Relaxed structures from a DFT study of the Σ73 (830)[001] symmetric tilt grain boundary in fcc Cu

They can include metastable forms and reference structures, such as a clean host or a free molecule. Learned potentials proposed many of the starting structures, and made any amorphous part.

One form of the boundary (Cu230), relaxed in r2SCAN:
230
Lattice="7.1513 0 0 -1.7878 15.2752 0 0 0 24.6329" pbc="T T T"
Cu 1.789 5.073 0.261
Cu 5.362 5.075 0.311
Cu 0 14.759 0.394
Cu 3.576 14.761 0.392
Cu 0.002 9.133 0.496
Cu 3.573 9.132 0.508
Cu -0.025 3.398 0.944
Cu 3.6 3.396 0.945
Cu 1.79 13.102 0.975
Cu 5.36 13.101 0.976
Cu 1.788 7.419 1.202
Cu 5.362 7.436 1.173
Cu 1.787 1.748 1.526
Cu -0.002 11.439 1.546
Cu 3.576 11.439 1.542
Cu 5.363 1.768 1.561
Cu 0.021 5.71 1.907
Cu 3.554 5.712 1.905
Cu -0.008 0.111 2.092
Cu 3.582 0.111 2.093
Cu 1.786 9.786 2.116
Cu 5.364 9.783 2.118
Cu 1.788 4.01 2.546
Cu 5.362 4.039 2.739
Cu -0.001 13.675 2.677
Cu 3.575 13.679 2.681
Cu 0.008 8.052 2.786
Cu 3.566 8.051 2.791
Cu 0.015 2.388 3.293
Cu 3.559 2.389 3.295
Cu 1.789 12.035 3.261
Cu 5.361 12.036 3.264
Cu 5.363 6.437 3.43
Cu 1.786 6.403 3.588
Cu 1.787 0.679 3.805
Cu 5.362 0.694 3.845
Cu -0.002 10.39 3.843
Cu 3.576 10.388 3.841
Cu 0.179 4.679 4.206
Cu 3.396 4.681 4.205
Cu 1.786 8.707 4.272
Cu 5.364 8.697 4.268
Cu 1.786 14.236 4.251
Cu 5.364 14.24 4.25
Cu 0.034 1.17 5.403
Cu 3.54 1.167 5.403
Cu 5.361 2.866 5.403
Cu 1.788 3 5.403
Cu 5.363 5.255 5.403
Cu 0.009 7.104 5.403
Cu 3.566 7.105 5.403
Cu 1.789 10.94 5.403
Cu 5.361 10.927 5.403
Cu -0.006 12.719 5.403
Cu 3.58 12.724 5.403
Cu 1.786 8.707 6.533
Cu 5.364 8.697 6.537
Cu 0.179 4.679 6.599
Cu 3.396 4.681 6.6
Cu 1.786 14.236 6.554
Cu 5.364 14.24 6.555
Cu 1.787 0.679 7
Cu 5.362 0.694 6.96
Cu -0.002 10.39 6.962
Cu 3.576 10.388 6.964
Cu 1.786 6.403 7.217
Cu 5.363 6.437 7.375
Cu 0.015 2.388 7.512
Cu 3.559 2.389 7.51
Cu 1.789 12.035 7.544
Cu 5.361 12.036 7.541
Cu 0.008 8.052 8.019
Cu 3.566 8.051 8.014
Cu 5.362 4.039 8.066
Cu -0.001 13.675 8.129
Cu 3.575 13.679 8.124
Cu 1.788 4.01 8.259
Cu -0.008 0.111 8.713
Cu 3.582 0.111 8.712
Cu 1.786 9.786 8.689
Cu 5.364 9.783 8.687
Cu 0.021 5.71 8.898
Cu 3.554 5.712 8.9
Cu 5.363 1.768 9.244
Cu 1.787 1.748 9.279
Cu -0.002 11.439 9.259
Cu 3.576 11.439 9.263
Cu 1.788 7.419 9.603
Cu 5.362 7.436 9.632
Cu 1.79 13.102 9.83
Cu 5.36 13.101 9.829
Cu -0.025 3.398 9.861
Cu 3.6 3.396 9.86
Cu 0.002 9.133 10.309
Cu 3.573 9.132 10.297
Cu 0 14.759 10.411
Cu 3.576 14.761 10.413
Cu 1.789 5.073 10.544
Cu 5.362 5.075 10.494
Cu -0.005 1.136 10.997
Cu 3.581 1.136 10.996
Cu 1.78 10.831 10.955
Cu 5.371 10.829 10.954
Cu 0.002 6.774 11.206
Cu 3.573 6.78 11.215
Cu 0 12.494 11.544
Cu 1.788 2.783 11.57
Cu 5.364 2.781 11.577
Cu 3.576 12.492 11.551
Cu 1.791 8.495 11.907
Cu 5.361 8.501 11.916
Cu 1.783 14.14 12.126
Cu 5.369 14.139 12.125
Cu -0.008 4.446 12.168
Cu 3.584 4.444 12.167
Cu 0.001 10.2 12.628
Cu 3.575 10.202 12.578
Cu 1.788 0.514 12.708
Cu 5.364 0.517 12.711
Cu 1.79 6.143 12.824
Cu 5.362 6.142 12.813
Cu 0.003 2.174 13.292
Cu 3.574 2.173 13.291
Cu 1.763 11.879 13.261
Cu 5.389 11.878 13.26
Cu 0.001 7.839 13.489
Cu 3.575 7.857 13.519
Cu 3.576 13.527 13.842
Cu 1.787 3.837 13.858
Cu 5.365 3.836 13.863
Cu 0 13.507 13.877
Cu 1.81 9.563 14.221
Cu 5.342 9.565 14.224
Cu -0.001 5.493 14.434
Cu 3.578 5.489 14.433
Cu 1.781 15.164 14.41
Cu 5.371 15.164 14.408
Cu 3.576 11.266 14.863
Cu 1.789 1.597 14.998
Cu 5.364 1.6 14.993
Cu 1.798 7.224 15.107
Cu 5.355 7.223 15.103
Cu 0.001 11.236 15.056
Cu 0.003 3.239 15.581
Cu 3.575 3.24 15.578
Cu 1.804 12.887 15.611
Cu 5.349 12.887 15.61
Cu 0 8.839 15.747
Cu 3.577 8.872 15.905
Cu 3.576 14.596 16.121
Cu 1.788 4.887 16.157
Cu 5.365 4.885 16.16
Cu 0.001 14.581 16.161
Cu 1.968 10.594 16.522
Cu 5.185 10.596 16.522
Cu 0 1.035 16.567
Cu 3.578 1.039 16.567
Cu 0 6.578 16.584
Cu 3.578 6.568 16.588
Cu 1.784 2.551 17.719
Cu 5.369 2.556 17.719
Cu 0.003 4.349 17.719
Cu 3.575 4.336 17.719
Cu 1.798 8.17 17.719
Cu 5.355 8.171 17.719
Cu 0 10.021 17.719
Cu 3.575 12.276 17.719
Cu 0.002 12.409 17.719
Cu 1.824 14.108 17.719
Cu 5.33 14.105 17.719
Cu 3.578 6.568 18.85
Cu 0 1.035 18.871
Cu 3.578 1.039 18.871
Cu 0 6.578 18.854
Cu 1.968 10.594 18.916
Cu 5.185 10.596 18.916
Cu 1.788 4.887 19.281
Cu 5.365 4.885 19.278
Cu 0.001 14.581 19.277
Cu 3.576 14.596 19.317
Cu 3.577 8.872 19.533
Cu 0 8.839 19.691
Cu 1.804 12.887 19.827
Cu 5.349 12.887 19.828
Cu 0.003 3.239 19.857
Cu 3.575 3.24 19.86
Cu 1.798 7.224 20.331
Cu 5.355 7.223 20.335
Cu 1.789 1.597 20.44
Cu 5.364 1.6 20.445
Cu 0.001 11.236 20.382
Cu 3.576 11.266 20.575
Cu -0.001 5.493 21.004
Cu 3.578 5.489 21.005
Cu 1.781 15.164 21.028
Cu 5.371 15.164 21.03
Cu 1.81 9.563 21.217
Cu 5.342 9.565 21.214
Cu 1.787 3.837 21.58
Cu 5.365 3.836 21.575
Cu 0 13.507 21.561
Cu 3.576 13.527 21.596
Cu 0.001 7.839 21.949
Cu 3.575 7.857 21.919
Cu 0.003 2.174 22.146
Cu 3.574 2.173 22.147
Cu 1.763 11.879 22.177
Cu 5.389 11.878 22.178
Cu 1.79 6.143 22.614
Cu 5.362 6.142 22.625
Cu 1.788 0.514 22.73
Cu 5.364 0.517 22.727
Cu 0.001 10.2 22.81
Cu 3.575 10.202 22.86
Cu -0.008 4.446 23.27
Cu 3.584 4.444 23.271
Cu 1.783 14.14 23.312
Cu 5.369 14.139 23.313
Cu 1.791 8.495 23.531
Cu 5.361 8.501 23.522
Cu 1.788 2.783 23.868
Cu 5.364 2.781 23.861
Cu 0 12.494 23.894
Cu 3.576 12.492 23.887
Cu 0.002 6.774 24.232
Cu 3.573 6.78 24.223
Cu -0.005 1.136 24.441
Cu 3.581 1.136 24.442
Cu 1.78 10.831 24.483
Cu 5.371 10.829 24.484

One form of the boundary (Cu120), relaxed in r2SCAN:
120
Lattice="3.5757 0 0 -1.7878 15.2752 0 0 0 25.7125" pbc="T T T"
Cu 0.894 6.468 0.193
Cu 0.894 0.824 0.358
Cu -0.894 10.503 0.432
Cu 2.682 4.772 0.857
Cu 0.894 14.452 0.93
Cu 0.894 8.807 1.096
Cu 0.894 3.106 1.471
Cu -0.894 12.8 1.507
Cu 2.682 7.096 1.813
Cu 2.682 1.449 2.072
Cu 0.894 11.131 2.102
Cu 0.894 5.396 2.527
Cu -0.894 9.447 2.715
Cu -0.894 15.068 2.654
Cu 2.682 3.741 3.177
Cu 0.894 13.414 3.222
Cu 0.894 7.724 3.415
Cu 0.894 2.093 3.759
Cu -0.894 11.765 3.77
Cu 2.682 6.028 4.189
Cu 2.682 0.384 4.362
Cu 0.894 10.057 4.374
Cu 0.894 4.379 4.907
Cu -0.894 8.424 4.964
Cu -0.894 14.021 4.953
Cu 2.682 2.702 5.494
Cu 0.894 12.352 5.509
Cu 0.894 6.669 5.755
Cu 0.894 0.974 5.923
Cu -0.894 10.653 5.924
Cu 0.894 3.217 7.072
Cu 2.682 4.999 7.072
Cu 2.682 7.482 7.072
Cu 0.894 9.198 7.072
Cu -0.894 12.881 7.072
Cu 0.894 14.697 7.072
Cu 0.894 0.974 8.222
Cu -0.894 10.653 8.221
Cu 0.894 6.669 8.39
Cu 0.894 12.352 8.635
Cu 2.682 2.702 8.65
Cu 0.894 4.379 9.238
Cu -0.894 8.424 9.181
Cu -0.894 14.021 9.192
Cu 2.682 0.384 9.783
Cu 0.894 10.057 9.771
Cu 2.682 6.028 9.956
Cu 0.894 2.093 10.386
Cu -0.894 11.765 10.375
Cu 0.894 7.724 10.73
Cu 0.894 13.414 10.922
Cu 2.682 3.741 10.967
Cu -0.894 9.447 11.43
Cu -0.894 15.068 11.491
Cu 0.894 5.396 11.618
Cu 0.894 11.131 12.043
Cu 2.682 1.449 12.073
Cu 2.682 7.096 12.332
Cu -0.894 12.8 12.638
Cu 0.894 3.106 12.674
Cu 0.894 8.807 13.049
Cu 0.894 14.452 13.214
Cu 2.682 4.772 13.288
Cu -0.894 10.503 13.713
Cu 0.894 0.824 13.787
Cu 0.894 6.468 13.952
Cu 0.894 12.17 14.327
Cu 2.682 2.475 14.363
Cu -0.894 8.18 14.669
Cu -0.894 13.827 14.928
Cu 0.894 4.145 14.958
Cu 0.894 9.879 15.383
Cu 2.682 0.207 15.51
Cu 2.682 5.828 15.571
Cu -0.894 11.534 16.034
Cu 0.894 1.861 16.079
Cu 0.894 7.551 16.271
Cu 2.682 3.511 16.626
Cu 0.894 13.182 16.615
Cu -0.894 9.247 17.046
Cu 0.894 5.218 17.23
Cu -0.894 14.891 17.218
Cu 2.682 1.255 17.809
Cu 2.682 6.851 17.82
Cu 0.894 10.897 17.763
Cu 0.894 2.923 18.366
Cu -0.894 12.573 18.351
Cu 0.894 8.606 18.611
Cu 2.682 4.622 18.78
Cu 0.894 14.302 18.779
Cu 0.894 0.578 19.929
Cu 2.682 2.394 19.929
Cu 0.894 6.077 19.929
Cu -0.894 7.793 19.929
Cu -0.894 10.276 19.929
Cu 0.894 12.058 19.929
Cu 2.682 4.622 21.077
Cu 0.894 14.302 21.078
Cu 0.894 8.606 21.247
Cu 0.894 2.923 21.492
Cu -0.894 12.573 21.507
Cu 2.682 1.255 22.048
Cu 2.682 6.851 22.037
Cu 0.894 10.897 22.094
Cu 0.894 5.218 22.627
Cu -0.894 14.891 22.639
Cu -0.894 9.247 22.812
Cu 2.682 3.511 23.232
Cu 0.894 13.182 23.242
Cu 0.894 7.551 23.586
Cu 0.894 1.861 23.779
Cu -0.894 11.534 23.824
Cu 2.682 0.207 24.347
Cu 2.682 5.828 24.286
Cu 0.894 9.879 24.474
Cu 0.894 4.145 24.899
Cu -0.894 13.827 24.93
Cu -0.894 8.18 25.188
Cu 2.682 2.475 25.494
Cu 0.894 12.17 25.53

One form of the boundary (Cu114), relaxed in r2SCAN:
114
Lattice="3.5757 0 0 -1.7878 15.2752 0 0 0 24.4868" pbc="T T T"
Cu 1.788 14.763 0.082
Cu 1.788 9.115 0.21
Cu 1.788 3.409 0.616
Cu 0 13.105 0.67
Cu 0 7.403 0.915
Cu 0 1.772 1.215
Cu 1.788 11.439 1.238
Cu 1.788 5.705 1.613
Cu 1.788 0.132 1.767
Cu 0 9.777 1.804
Cu 0 4.035 2.318
Cu 1.788 13.69 2.365
Cu 1.788 8.002 2.499
Cu 1.788 2.421 2.955
Cu 0 12.048 2.951
Cu 0 6.335 3.343
Cu 0 0.722 3.499
Cu 1.788 10.374 3.51
Cu 1.788 4.702 3.899
Cu 0 8.681 3.93
Cu 0 14.276 3.915
Cu 1.788 1.248 5.057
Cu 0 3.111 5.057
Cu 1.788 7.111 5.057
Cu 0 10.914 5.057
Cu 1.788 12.725 5.057
Cu 1.788 4.702 6.215
Cu 0 8.681 6.184
Cu 0 14.276 6.199
Cu 0 0.722 6.615
Cu 1.788 10.374 6.604
Cu 0 6.335 6.771
Cu 1.788 2.421 7.159
Cu 0 12.048 7.163
Cu 1.788 8.002 7.615
Cu 1.788 13.69 7.749
Cu 0 4.035 7.796
Cu 1.788 0.132 8.346
Cu 0 9.777 8.31
Cu 1.788 5.705 8.501
Cu 0 1.772 8.899
Cu 1.788 11.439 8.876
Cu 0 7.403 9.199
Cu 0 13.105 9.444
Cu 1.788 3.409 9.498
Cu 1.788 9.115 9.904
Cu 1.788 14.763 10.032
Cu 0 5.082 10.148
Cu 1.788 1.141 10.624
Cu 0 10.823 10.562
Cu 1.788 6.782 10.831
Cu 0 2.788 11.203
Cu 1.788 12.488 11.154
Cu 0 8.493 11.527
Cu 0 14.134 11.733
Cu 1.788 4.452 11.796
Cu 1.788 10.193 12.209
Cu 0 0.512 12.325
Cu 0 6.16 12.453
Cu 1.788 2.17 12.914
Cu 0 11.866 12.859
Cu 1.788 7.873 13.158
Cu 0 3.836 13.481
Cu 1.788 13.503 13.458
Cu 0 9.57 13.856
Cu 1.788 5.498 14.047
Cu 0 15.144 14.011
Cu 0 1.585 14.608
Cu 1.788 11.24 14.562
Cu 0 7.274 14.742
Cu 1.788 3.227 15.194
Cu 0 12.855 15.199
Cu 1.788 8.941 15.587
Cu 1.788 14.553 15.742
Cu 0 4.901 15.753
Cu 0 10.573 16.142
Cu 1.788 1 16.158
Cu 1.788 6.594 16.173
Cu 0 2.551 17.3
Cu 1.788 4.361 17.3
Cu 0 8.164 17.3
Cu 1.788 12.165 17.3
Cu 0 14.027 17.3
Cu 1.788 1 18.443
Cu 1.788 6.594 18.427
Cu 0 10.573 18.458
Cu 0 4.901 18.847
Cu 1.788 14.553 18.858
Cu 1.788 8.941 19.014
Cu 1.788 3.227 19.407
Cu 0 12.855 19.402
Cu 0 7.274 19.858
Cu 0 1.585 19.993
Cu 1.788 11.24 20.039
Cu 1.788 5.498 20.553
Cu 0 15.144 20.59
Cu 0 9.57 20.745
Cu 0 3.836 21.119
Cu 1.788 13.503 21.143
Cu 1.788 7.873 21.442
Cu 1.788 2.17 21.687
Cu 0 11.866 21.742
Cu 0 6.16 22.147
Cu 0 0.512 22.276
Cu 1.788 10.193 22.391
Cu 1.788 4.452 22.805
Cu 0 14.134 22.868
Cu 0 8.493 23.074
Cu 0 2.788 23.397
Cu 1.788 12.488 23.447
Cu 1.788 6.782 23.77
Cu 1.788 1.141 23.976
Cu 0 10.823 24.039
Cu 0 5.082 24.453

One form of the boundary (Cu118), relaxed in r2SCAN:
118
Lattice="3.5757 0 0 -1.7878 15.2752 0 0 0 25.2691" pbc="T T T"
Cu 1.788 5.122 0.227
Cu 0 14.786 0.429
Cu 0 9.155 0.571
Cu 0 3.462 0.863
Cu 1.788 13.1 1.097
Cu 1.788 7.464 1.187
Cu 1.788 1.838 1.433
Cu 0 11.434 1.697
Cu 0 5.75 1.86
Cu 0 0.17 2.065
Cu 1.788 9.776 2.246
Cu 1.788 4.075 2.583
Cu 0 13.715 2.742
Cu 0 8.069 2.845
Cu 0 2.475 3.251
Cu 1.788 6.432 3.437
Cu 1.788 12.017 3.434
Cu 1.788 0.895 3.673
Cu 0 10.353 3.991
Cu 0 4.733 4.199
Cu 1.788 14.279 4.256
Cu 1.788 8.642 4.41
Cu 1.788 3.066 5.149
Cu 0 7.191 5.534
Cu 0 1.352 5.611
Cu 1.788 5.49 5.571
Cu 1.788 10.801 5.585
Cu 0 14.902 5.579
Cu 0 12.506 5.663
Cu 1.788 8.582 6.729
Cu 0 4.581 6.866
Cu 1.788 14.247 6.898
Cu 0 10.297 7.167
Cu 1.788 0.869 7.497
Cu 1.788 6.356 7.702
Cu 1.788 11.979 7.74
Cu 0 2.413 7.968
Cu 0 8.005 8.29
Cu 0 13.667 8.415
Cu 1.788 4.012 8.551
Cu 1.788 9.718 8.898
Cu 0 0.116 9.102
Cu 0 5.667 9.249
Cu 0 11.382 9.464
Cu 1.788 1.784 9.743
Cu 1.788 7.394 9.938
Cu 1.788 13.052 10.071
Cu 0 3.407 10.3
Cu 0 9.093 10.564
Cu 0 14.731 10.74
Cu 1.788 5.062 10.91
Cu 1.788 10.771 11.178
Cu 0 1.131 11.414
Cu 0 6.748 11.551
Cu 0 12.426 11.769
Cu 1.788 2.795 12.032
Cu 1.788 8.458 12.205
Cu 1.788 14.088 12.395
Cu 0 4.448 12.604
Cu 0 10.154 12.862
Cu 1.788 0.49 13.063
Cu 1.788 6.12 13.206
Cu 1.788 11.813 13.497
Cu 0 2.176 13.731
Cu 0 7.811 13.822
Cu 0 13.437 14.067
Cu 1.788 3.841 14.332
Cu 1.788 9.526 14.494
Cu 1.788 15.105 14.699
Cu 0 5.499 14.881
Cu 0 11.2 15.217
Cu 1.788 1.56 15.376
Cu 1.788 7.206 15.479
Cu 1.788 12.8 15.886
Cu 0 3.258 16.069
Cu 0 8.844 16.072
Cu 0 14.38 16.308
Cu 1.788 4.922 16.626
Cu 1.788 10.542 16.834
Cu 0 0.996 16.89
Cu 0 6.633 17.045
Cu 0 12.209 17.783
Cu 1.788 0.373 18.214
Cu 0 4.474 18.22
Cu 1.788 8.084 18.168
Cu 0 9.785 18.205
Cu 1.788 13.923 18.246
Cu 1.788 2.769 18.297
Cu 0 6.693 19.364
Cu 0 1.028 19.533
Cu 1.788 10.695 19.501
Cu 1.788 4.978 19.802
Cu 0 14.406 20.132
Cu 0 8.919 20.337
Cu 0 3.296 20.374
Cu 1.788 12.862 20.603
Cu 1.788 7.271 20.924
Cu 1.788 1.608 21.05
Cu 0 11.263 21.185
Cu 0 5.557 21.532
Cu 1.788 15.159 21.736
Cu 1.788 9.608 21.884
Cu 1.788 3.893 22.099
Cu 0 13.491 22.377
Cu 0 7.881 22.573
Cu 0 2.223 22.705
Cu 1.788 11.868 22.934
Cu 1.788 6.182 23.198
Cu 1.788 0.545 23.374
Cu 0 10.214 23.544
Cu 0 4.504 23.813
Cu 1.788 14.144 24.048
Cu 1.788 8.527 24.186
Cu 1.788 2.849 24.403
Cu 0 12.481 24.666
Cu 0 6.817 24.839
Cu 0 1.188 25.029
Cu 1.788 10.827 25.239

The cleaved cell (Cu114), relaxed in r2SCAN:
114
Lattice="3.5757 0 0 -1.7878 15.2752 0 0 0 37.4868" pbc="T T F"
Cu 0 11.03 6.621
Cu 1.788 1.391 6.757
Cu 1.788 12.658 7.162
Cu 0 3.029 7.333
Cu 0 8.724 7.595
Cu 0 14.317 7.675
Cu 1.788 4.704 7.93
Cu 1.788 10.343 8.127
Cu 0 0.687 8.249
Cu 0 6.386 8.509
Cu 0 12.063 8.794
Cu 1.788 2.411 8.933
Cu 1.788 8.037 9.126
Cu 1.788 13.736 9.382
Cu 0 4.108 9.555
Cu 0 9.751 9.835
Cu 1.788 0.114 9.979
Cu 1.788 5.779 10.181
Cu 1.788 11.424 10.459
Cu 0 1.772 10.588
Cu 0 7.447 10.833
Cu 0 13.096 11.07
Cu 1.788 3.446 11.208
Cu 1.788 9.12 11.489
Cu 1.788 14.756 11.678
Cu 0 5.129 11.849
Cu 0 10.801 12.144
Cu 1.788 1.141 12.283
Cu 1.788 6.815 12.501
Cu 1.788 12.467 12.766
Cu 0 2.801 12.885
Cu 0 8.501 13.166
Cu 0 14.119 13.37
Cu 1.788 4.47 13.487
Cu 1.788 10.178 13.82
Cu 0 0.504 13.973
Cu 0 6.173 14.137
Cu 0 11.845 14.473
Cu 1.788 2.166 14.579
Cu 1.788 7.876 14.822
Cu 1.788 13.484 15.088
Cu 0 3.83 15.163
Cu 0 9.565 15.503
Cu 1.788 5.494 15.728
Cu 0 15.127 15.656
Cu 1.788 11.226 16.184
Cu 0 1.569 16.267
Cu 0 7.277 16.416
Cu 0 12.843 16.83
Cu 1.788 3.21 16.873
Cu 1.788 8.943 17.243
Cu 0 4.895 17.429
Cu 1.788 14.531 17.383
Cu 1.788 0.973 17.818
Cu 1.788 6.594 17.841
Cu 0 10.582 17.789
Cu 0 2.532 18.965
Cu 1.788 4.352 18.975
Cu 0 8.166 18.964
Cu 1.788 12.154 18.984
Cu 0 14.004 18.958
Cu 1.788 0.97 20.112
Cu 1.788 6.586 20.092
Cu 0 10.569 20.114
Cu 0 4.886 20.519
Cu 1.788 14.526 20.534
Cu 1.788 8.938 20.667
Cu 1.788 3.198 21.075
Cu 0 12.84 21.079
Cu 0 7.269 21.514
Cu 0 1.557 21.672
Cu 1.788 11.233 21.707
Cu 1.788 5.484 22.21
Cu 0 15.121 22.271
Cu 0 9.57 22.398
Cu 0 3.819 22.783
Cu 1.788 13.482 22.835
Cu 1.788 7.878 23.086
Cu 1.788 2.152 23.369
Cu 0 11.851 23.435
Cu 0 6.165 23.797
Cu 0 0.492 23.965
Cu 1.788 10.195 24.066
Cu 1.788 4.457 24.456
Cu 0 14.117 24.563
Cu 0 8.512 24.721
Cu 0 2.788 25.064
Cu 1.788 12.471 25.16
Cu 1.788 6.811 25.404
Cu 1.788 1.128 25.667
Cu 0 10.814 25.757
Cu 0 5.107 26.093
Cu 1.788 14.741 26.276
Cu 1.788 9.143 26.384
Cu 1.788 3.433 26.749
Cu 0 13.092 26.879
Cu 0 7.453 27.036
Cu 0 1.778 27.358
Cu 1.788 11.441 27.469
Cu 1.788 5.761 27.707
Cu 1.788 0.108 27.951
Cu 0 9.781 28.056
Cu 0 4.036 28.444
Cu 1.788 13.655 28.617
Cu 1.788 8.094 28.67
Cu 1.788 2.389 29.051
Cu 0 12.01 29.183
Cu 0 6.377 29.381
Cu 0 0.703 29.574
Cu 1.788 10.357 29.713
Cu 1.788 4.758 29.951
Cu 0 14.337 30.119
Cu 0 8.716 30.285
Cu 1.788 7.1 30.866

The cleaved cell (Cu114), relaxed in r2SCAN:
114
Lattice="3.5757 0 0 -1.7878 15.2752 0 0 0 37.4868" pbc="T T F"
Cu 0 7.778 5.907
Cu 1.788 9.356 6.466
Cu 0 10.993 7.036
Cu 1.788 7.041 7.409
Cu 1.788 12.642 7.611
Cu 0 8.718 8.083
Cu 0 14.303 8.188
Cu 1.788 4.75 8.401
Cu 1.788 10.402 8.692
Cu 0 0.694 8.765
Cu 0 6.369 8.978
Cu 1.788 2.379 9.309
Cu 0 12.062 9.267
Cu 1.788 8.083 9.72
Cu 1.788 13.725 9.838
Cu 0 4.025 9.91
Cu 1.788 0.122 10.416
Cu 0 9.771 10.354
Cu 1.788 5.749 10.648
Cu 0 1.77 11.001
Cu 1.788 11.453 10.973
Cu 0 7.442 11.332
Cu 1.788 3.423 11.613
Cu 0 13.117 11.552
Cu 1.788 9.144 12.016
Cu 1.788 14.762 12.134
Cu 0 5.096 12.266
Cu 1.788 1.136 12.723
Cu 0 10.824 12.651
Cu 1.788 6.802 12.953
Cu 0 2.783 13.307
Cu 1.788 12.49 13.266
Cu 0 8.508 13.652
Cu 1.788 4.45 13.906
Cu 0 14.135 13.853
Cu 1.788 10.201 14.329
Cu 0 0.505 14.438
Cu 0 6.158 14.567
Cu 1.788 2.158 15.022
Cu 0 11.863 14.97
Cu 1.788 7.872 15.275
Cu 0 3.818 15.589
Cu 1.788 13.499 15.582
Cu 0 9.571 15.981
Cu 0 15.137 16.14
Cu 1.788 5.481 16.154
Cu 0 1.569 16.73
Cu 1.788 11.241 16.688
Cu 0 7.268 16.848
Cu 1.788 3.207 17.31
Cu 0 12.851 17.329
Cu 1.788 8.938 17.698
Cu 0 4.89 17.855
Cu 1.788 14.542 17.88
Cu 1.788 0.986 18.295
Cu 1.788 6.587 18.27
Cu 0 10.569 18.271
Cu 0 2.545 19.434
Cu 1.788 4.369 19.404
Cu 0 8.184 19.407
Cu 1.788 12.164 19.402
Cu 0 14.009 19.453
Cu 1.788 6.628 20.519
Cu 1.788 0.978 20.587
Cu 0 10.617 20.596
Cu 0 4.927 20.934
Cu 1.788 14.538 21.03
Cu 1.788 8.98 21.117
Cu 1.788 3.229 21.502
Cu 0 12.863 21.588
Cu 0 7.317 21.941
Cu 0 1.587 22.128
Cu 1.788 11.253 22.21
Cu 1.788 5.531 22.628
Cu 0 15.144 22.756
Cu 0 9.6 22.877
Cu 0 3.869 23.2
Cu 1.788 13.499 23.336
Cu 1.788 7.92 23.537
Cu 1.788 2.2 23.799
Cu 0 11.865 23.943
Cu 0 6.221 24.215
Cu 0 0.529 24.424
Cu 1.788 10.211 24.572
Cu 1.788 4.519 24.867
Cu 0 14.134 25.048
Cu 0 8.545 25.209
Cu 0 2.844 25.475
Cu 1.788 12.476 25.67
Cu 1.788 6.866 25.856
Cu 1.788 1.173 26.092
Cu 0 10.825 26.283
Cu 0 5.183 26.5
Cu 1.788 14.772 26.725
Cu 1.788 9.174 26.91
Cu 1.788 3.497 27.139
Cu 0 13.103 27.347
Cu 0 7.51 27.533
Cu 0 1.813 27.76
Cu 1.788 11.405 28.03
Cu 1.788 5.827 28.164
Cu 1.788 0.14 28.375
Cu 0 9.769 28.606
Cu 0 4.147 28.787
Cu 1.788 13.712 29.057
Cu 1.788 8.102 29.168
Cu 1.788 2.459 29.405
Cu 0 12.093 29.577
Cu 0 6.431 29.782
Cu 0 0.743 30.082
Cu 1.788 4.752 30.406
Cu 0 14.396 30.601
Cu 0 3.08 31.009
Cu 1.788 1.444 31.58
